Relaxed surfaces of Th2CrN4 (I4/mmm)

Miller indices refer to the conventional cell with roughly a = 3.8 Å, c = 12.3 Å. A slab's termination, or an adsorbate's site, needn't be the most stable one. Unless it was free, the lattice is the bulk crystal's, which may come from another functional.

A (114) slab (6 Cr, 24 N and 12 Th atoms), relaxed in PBEsol:
42
Lattice="5.2691 0 0 2.6345 8.2195 0 0 0 27.7521" pbc="T T F"
N 5.215 0.829 7.514
Th 5.086 3.007 8.083
N 2.789 3.121 8.51
Cr 5.2 0.046 8.996
N 5.235 4.684 9.571
N 3.883 7.356 9.671
N 6.509 7.365 9.665
Th 2.574 5.069 9.785
Th 2.559 1.313 10.031
N 5.186 1.634 10.102
Cr 5.207 6.475 10.723
N 2.539 3.149 11.499
Th 5.202 3.479 11.757
N 3.882 5.691 11.812
N 6.516 5.702 11.824
Th 2.565 7.834 12.054
N 5.204 8.207 12.206
Cr 2.559 4.841 12.874
N 5.205 1.46 13.505
Th 2.562 1.773 13.758
N 3.878 3.993 13.871
N 6.513 4.001 13.881
Th 5.196 6.221 13.994
N 2.57 6.535 14.247
Cr 5.194 3.154 14.878
N 5.204 8.007 15.546
Th 5.199 0.16 15.698
N 1.247 2.303 15.94
N 3.882 2.293 15.928
Th 2.568 4.515 15.995
N 5.174 4.846 16.253
Cr 2.573 1.52 17.029
N 2.551 6.361 17.65
Th 5.193 6.681 17.721
Th 5.209 2.925 17.968
N 1.249 0.639 18.081
N 3.874 0.629 18.087
N 2.601 3.311 18.181
Cr 2.566 7.948 18.756
N 5.424 4.874 19.242
Th 2.452 4.987 19.669
N 2.58 7.166 20.238

A (114) slab (6 Cr, 24 N and 12 Th atoms), relaxed in PBEsol with the first 16 atoms held:
42
Lattice="5.2691 0 0 2.6345 8.2195 0 0 0 27.1238" pbc="T T F"
Cr 2.635 7.995 11.226
N 5.269 4.637 11.854
Th 2.635 4.932 12.1
N 3.952 7.15 12.237
N 6.586 7.15 12.237
Th 2.635 1.149 12.373
N 5.269 1.444 12.619
Cr 5.269 6.306 13.248
N 2.635 2.948 13.876
Th 5.269 3.243 14.122
N 3.952 5.461 14.259
N 6.586 5.461 14.259
Th 2.635 7.679 14.395
N 5.269 7.974 14.642
Cr 2.635 4.617 15.27
N 5.269 1.259 15.898
N 5.269 8.004 7.928
Th 5.269 0.193 8.205
N 1.315 2.227 8.19
N 3.954 2.227 8.19
Th 2.635 4.275 8.446
Cr 2.635 1.27 8.781
N 5.269 4.688 8.854
N 2.635 6.359 9.616
Th 5.269 6.575 10.059
N 1.335 0.633 10.172
N 3.934 0.633 10.172
Th 5.269 2.859 10.294
N 2.635 3.323 10.506
Th 2.635 1.636 16.001
N 1.327 3.752 16.372
N 3.942 3.752 16.372
Th 5.269 6.04 16.406
N 2.635 6.348 16.786
Cr 5.269 3.2 17.593
Th 5.269 0.103 17.95
N 5.269 8.043 17.876
Th 2.635 4.343 18.283
N 5.269 4.789 18.441
N 1.285 2.205 18.598
N 3.984 2.205 18.598
Cr 2.635 1.237 18.941

A (110) slab (4 Cr, 16 N and 8 Th atoms), relaxed in PBEsol:
28
Lattice="5.2691 0 0 -2.6345 6.3085 0 0 0 26.1582" pbc="T T F"
N 1.476 0 8.031
Cr 0.209 0 9.17
Th 2.616 1.854 9.242
Th -0.018 4.454 9.242
N 0.022 2.126 9.27
N 2.657 4.183 9.27
N 3.793 0 10.152
N 1.175 0 10.595
N 2.633 2.159 11.711
N -0.002 4.149 11.711
Cr 2.602 0 11.783
Th -0.044 1.794 11.79
Th 2.591 4.515 11.79
N 3.995 0 13.003
N 1.361 0 13.155
Cr 5.237 0 14.375
Th 2.591 1.794 14.368
N -0.002 2.159 14.447
N 2.633 4.149 14.447
Th -0.044 4.515 14.368
N 3.81 0 15.563
N 1.158 0 16.006
Th -0.018 1.854 16.916
N 2.657 2.126 16.889
N 0.022 4.183 16.889
Th 2.616 4.454 16.916
Cr 2.843 0 16.988
N 4.111 0 18.127

A (103) slab (8 Cr, 32 N and 16 Th atoms), relaxed in PBEsol:
56
Lattice="7.4516 0 0 -1.8629 8.4279 0 0 0 26.7753" pbc="T T F"
N 0.038 1.271 7.805
N 3.73 3.874 8.339
N -0.009 4.026 8.376
Th 1.807 2.716 8.884
Th 5.641 2.708 8.891
N 2.003 0.068 9.041
N 5.469 0.098 9.037
Cr -0.022 0.262 9.084
Cr 3.732 0.071 9.458
Th 3.741 5.749 9.562
Th -0.019 5.843 9.573
N 5.568 7.175 10.411
N 1.88 7.157 10.545
N 0.01 1.577 10.602
N 5.569 4.346 10.606
N 1.882 4.354 10.601
N 3.728 1.535 10.659
Th 1.809 0.094 11.792
Th 5.644 0.099 11.802
Cr 5.585 5.906 12.03
N -0.003 5.971 12.003
N 3.727 5.974 12.014
Cr 1.864 5.923 12.075
Th 3.725 3.339 12.197
Th 0.003 3.354 12.183
N 5.606 1.875 13.313
N 1.849 1.841 13.351
N 1.861 4.714 13.395
N 5.591 4.73 13.38
N 5.603 7.603 13.424
N 1.845 7.569 13.462
Th -0.003 6.09 14.592
Th 3.727 6.105 14.578
Cr 1.867 3.538 14.745
Cr 5.588 3.521 14.7
N 0.003 3.473 14.772
N 3.724 3.47 14.761
Th 0.054 0.922 14.984
Th 3.67 0.917 14.974
N 3.724 7.909 16.116
N 5.571 2.286 16.23
N 1.882 5.098 16.169
N 5.57 5.09 16.175
N -0.01 7.867 16.174
N 1.883 2.269 16.364
Th 0.019 3.601 17.203
Th 3.711 3.695 17.214
Cr 5.583 0.945 17.317
Cr 1.885 0.754 17.691
N -0.14 0.948 17.735
N 3.846 0.918 17.738
Th 1.811 6.736 17.884
Th 5.644 6.728 17.891
N 0.009 5.418 18.4
N 3.722 5.57 18.436
N -0.038 8.173 18.971
